Relaxed structures: I41/amd YSi2(001) on C2/m NbSb2(20-1)

8 cells of YSi2(001) on 5 of NbSb2(20-1), with [2-10] along [132]; the film is strained by +3.5% and +3.3% in the plane and −5.2% along its normal. The learned potential PET-MAD placed the film on the substrate, for up to three pairs of terminations. DFT then relaxed up to 6 Å on each side of the interface, with the rest of the substrate held and the rest of the film rigid, and the same atoms of each slab alone.

The interface (30 Nb, 60 Sb, 64 Si and 32 Y atoms), relaxed in r2SCAN+rVV10:
186
Lattice="-5.4868 -7.3045 0 12.8024 -7.3045 0 0 0 40.96" pbc="T T F"
Sb -3.663 -8.088 6.691
Sb -0.005 -8.088 6.691
Sb 3.653 -8.088 6.691
Sb 7.311 -8.088 6.691
Sb 10.968 -8.088 6.691
Sb 3.653 -12.195 6.941
Sb 7.311 -12.195 6.941
Sb -1.833 -4.89 6.941
Sb 1.825 -4.891 6.941
Sb 5.482 -4.89 6.941
Nb 1.821 -10.085 7.761
Nb 5.479 -10.085 7.761
Nb 9.137 -10.085 7.761
Nb -0.007 -2.781 7.761
Nb 3.651 -2.781 7.761
Nb 7.311 -14.484 8.858
Nb -1.833 -7.18 8.858
Nb 1.824 -7.18 8.858
Nb 5.482 -7.18 8.858
Nb 9.14 -7.18 8.858
Sb 5.481 -12.398 9.405
Sb -3.664 -5.094 9.405
Sb -0.006 -5.094 9.405
Sb 3.652 -5.094 9.405
Sb 7.309 -5.094 9.405
Sb -0.004 -9.25 9.79
Sb 3.654 -9.25 9.79
Sb 7.312 -9.25 9.79
Sb 10.97 -9.25 9.79
Sb 1.825 -1.945 9.79
Sb -1.829 -7.352 11.766
Sb 1.829 -7.352 11.766
Sb 5.487 -7.352 11.766
Sb 9.145 -7.352 11.766
Sb 0 -0.048 11.766
Sb 5.487 -11.511 12.086
Sb 9.145 -11.511 12.086
Sb 0 -4.207 12.086
Sb 3.658 -4.207 12.086
Sb 7.316 -4.207 12.086
Nb 0 -9.428 12.721
Nb 3.658 -9.428 12.721
Nb 7.316 -9.428 12.721
Nb 10.973 -9.428 12.721
Nb 1.829 -2.124 12.721
Nb -3.658 -6.495 13.874
Nb 0 -6.495 13.874
Nb 3.658 -6.495 13.874
Nb 7.316 -6.495 13.874
Nb 10.973 -6.495 13.874
Sb 3.658 -11.717 14.509
Sb 7.316 -11.717 14.509
Sb -1.829 -4.412 14.509
Sb 1.829 -4.412 14.509
Sb 5.487 -4.412 14.509
Sb -1.829 -8.571 14.829
Sb 1.829 -8.571 14.829
Sb 5.487 -8.571 14.829
Sb 9.145 -8.571 14.829
Sb 0 -1.267 14.829
Sb -3.618 -6.667 16.842
Sb 3.643 -6.697 16.832
Sb 7.274 -6.712 16.81
Sb 10.973 -6.73 16.785
Sb -0.009 -6.697 16.856
Sb 3.665 -10.863 17.177
Sb 7.28 -10.836 17.183
Sb 1.813 -3.554 17.183
Sb 5.423 -3.548 17.184
Sb -1.828 -3.537 17.254
Nb 1.837 -8.776 17.759
Nb 9.114 -8.775 17.809
Nb -1.853 -8.748 17.799
Nb 5.438 -8.749 17.806
Nb 0.032 -1.417 17.8
Nb 9.171 -5.892 18.817
Nb 7.304 -13.129 18.886
Nb 1.731 -5.832 18.98
Nb 5.405 -5.799 18.973
Nb -1.734 -5.773 19.051
Sb 1.826 -11.097 19.6
Sb 5.487 -11.118 19.683
Sb 3.57 -3.784 19.739
Sb 8.991 -11.026 19.803
Sb 7.24 -7.82 19.796
Sb 0.134 -3.556 19.764
Sb 0.018 -8.295 19.902
Sb 3.599 -7.905 19.922
Sb 10.994 -7.935 19.894
Sb -3.584 -7.715 19.909
Si 0.152 -6.029 21.056
Si 9.591 -5.714 21.344
Si 6.801 -13.331 21.434
Si -1.762 -4.248 21.361
Si 4.602 -5.746 21.625
Si 6.424 -9.195 21.91
Si 2.781 -2.057 21.868
Si 2.945 -10.97 21.974
Y -0.05 -1.317 22.795
Y -0.012 -10.143 22.882
Y 1.889 -4.671 22.886
Y 9.092 -10.129 23.018
Y -1.897 -6.62 22.979
Y 7.276 -6.375 23.011
Y 3.786 -8.281 23.063
Y 5.524 -11.596 23.245
Si 8.128 -12.979 23.533
Si 10.126 -7.27 23.491
Si 0.968 -7.418 23.795
Si 4.549 -5.513 23.928
Si -0.98 -3.851 23.876
Si 2.715 -10.948 24.24
Si 6.579 -9.008 24.195
Si 2.719 -1.926 24.155
Si 6.399 -13.827 25.076
Si 2.716 -6.458 25.148
Si -2.865 -4.723 25.125
Si -0.795 -8.276 25.153
Si 8.521 -8.103 25.156
Si 6.312 -4.616 25.202
Si 0.819 -2.91 25.17
Si 4.644 -9.925 25.257
Y 11.052 -9.218 26.349
Y 0.026 -5.554 26.291
Y 7.384 -10.985 26.371
Y 1.862 -9.145 26.368
Y -3.616 -7.373 26.364
Y 5.548 -7.285 26.383
Y 9.211 -5.486 26.357
Y 3.684 -3.698 26.354
Si 6.452 -13.73 27.477
Si 4.623 -10.078 27.477
Si -0.864 -8.252 27.477
Si 8.281 -8.252 27.477
Si 2.794 -6.426 27.477
Si -2.693 -4.599 27.477
Si 6.452 -4.599 27.477
Si 0.965 -2.773 27.477
Si 5.549 -11.897 28.608
Si 0.062 -10.071 28.608
Si 9.207 -10.071 28.608
Si 3.72 -8.245 28.608
Si -1.767 -6.419 28.608
Si 7.378 -6.419 28.608
Si 1.891 -4.593 28.608
Si 0.062 -0.94 28.608
Y 8.289 -12.813 29.722
Y 2.802 -10.986 29.722
Y 6.46 -9.16 29.722
Y 0.973 -7.334 29.722
Y 10.118 -7.334 29.722
Y 4.631 -5.508 29.722
Y -0.856 -3.682 29.722
Y 2.802 -1.856 29.722
Si 5.549 -11.901 30.892
Si 0.062 -10.075 30.892
Si 9.207 -10.075 30.892
Si 3.72 -8.249 30.892
Si -1.767 -6.423 30.892
Si 7.378 -6.423 30.892
Si 1.891 -4.597 30.892
Si 0.062 -0.945 30.892
Si 7.372 -10.981 32.068
Si 1.886 -9.155 32.068
Si 11.03 -9.155 32.068
Si -3.601 -7.329 32.068
Si 5.543 -7.329 32.068
Si 0.057 -5.503 32.068
Si 9.201 -5.503 32.068
Si 3.715 -3.677 32.068
Y 6.462 -13.728 33.281
Y 4.633 -10.076 33.281
Y -0.854 -8.25 33.281
Y 8.291 -8.25 33.281
Y 2.804 -6.423 33.281
Y -2.683 -4.597 33.281
Y 6.462 -4.597 33.281
Y 0.975 -2.771 33.281
Si 7.375 -10.992 34.342
Si 1.888 -9.166 34.342
Si 11.033 -9.166 34.342
Si -3.598 -7.34 34.342
Si 5.546 -7.34 34.342
Si 0.059 -5.514 34.342
Si 9.204 -5.514 34.342
Si 3.717 -3.688 34.342

The strained slab of I41/amd YSi2(001) alone (64 Si and 32 Y atoms), relaxed in r2SCAN+rVV10:
96
Lattice="-5.4868 -7.3045 0 12.8024 -7.3045 0 0 0 25.6" pbc="T T F"
Si 8.262 -12.811 6.529
Si 2.775 -10.984 6.529
Si 6.433 -9.158 6.53
Si 0.946 -7.332 6.529
Si 10.091 -7.332 6.529
Si 4.604 -5.505 6.529
Si -0.883 -3.68 6.529
Si 2.775 -1.853 6.529
Y 5.519 -11.896 7.619
Y 0.032 -10.069 7.619
Y 9.177 -10.069 7.619
Y 3.69 -8.243 7.619
Y -1.797 -6.417 7.619
Y 7.348 -6.417 7.619
Y 1.861 -4.591 7.619
Y 0.032 -0.939 7.619
Si 8.261 -12.806 8.783
Si 2.774 -10.98 8.784
Si 6.432 -9.154 8.783
Si 0.946 -7.327 8.783
Si 10.09 -7.328 8.783
Si 4.603 -5.502 8.783
Si -0.884 -3.675 8.784
Si 2.774 -1.849 8.784
Si 6.435 -13.724 9.953
Si 4.606 -10.072 9.953
Si -0.881 -8.246 9.953
Si 8.264 -8.246 9.953
Si 2.777 -6.42 9.953
Si -2.71 -4.594 9.953
Si 6.435 -4.594 9.953
Si 0.948 -2.768 9.953
Y 7.347 -10.984 11.128
Y 1.86 -9.158 11.128
Y 11.005 -9.158 11.128
Y -3.627 -7.332 11.128
Y 5.518 -7.332 11.128
Y 0.031 -5.506 11.128
Y 9.176 -5.506 11.128
Y 3.689 -3.68 11.128
Si 6.427 -13.725 12.235
Si 4.598 -10.073 12.235
Si -0.889 -8.247 12.235
Si 8.256 -8.247 12.235
Si 2.769 -6.42 12.235
Si -2.718 -4.594 12.235
Si 6.427 -4.594 12.235
Si 0.94 -2.768 12.235
Si 5.524 -11.892 13.366
Si 0.037 -10.066 13.366
Si 9.182 -10.066 13.366
Si 3.695 -8.24 13.366
Si -1.792 -6.414 13.366
Si 7.353 -6.414 13.366
Si 1.866 -4.587 13.366
Si 0.037 -0.935 13.366
Y 8.263 -12.807 14.479
Y 2.777 -10.981 14.479
Y 6.435 -9.155 14.479
Y 0.948 -7.329 14.479
Y 10.092 -7.329 14.479
Y 4.606 -5.503 14.479
Y -0.881 -3.677 14.479
Y 2.777 -1.851 14.479
Si 5.524 -11.896 15.65
Si 0.037 -10.07 15.65
Si 9.181 -10.07 15.65
Si 3.695 -8.244 15.65
Si -1.792 -6.418 15.65
Si 7.353 -6.418 15.65
Si 1.866 -4.592 15.65
Si 0.037 -0.939 15.65
Si 7.347 -10.976 16.826
Si 1.86 -9.15 16.826
Si 11.005 -9.15 16.826
Si -3.626 -7.324 16.826
Si 5.518 -7.324 16.826
Si 0.031 -5.498 16.826
Si 9.176 -5.498 16.826
Si 3.689 -3.671 16.826
Y 6.437 -13.723 18.039
Y 4.608 -10.071 18.039
Y -0.879 -8.245 18.039
Y 8.266 -8.245 18.039
Y 2.779 -6.418 18.039
Y -2.708 -4.592 18.039
Y 6.437 -4.592 18.039
Y 0.95 -2.766 18.039
Si 7.35 -10.987 19.099
Si 1.863 -9.161 19.099
Si 11.008 -9.161 19.099
Si -3.624 -7.335 19.099
Si 5.521 -7.335 19.099
Si 0.034 -5.509 19.099
Si 9.179 -5.509 19.099
Si 3.692 -3.683 19.099
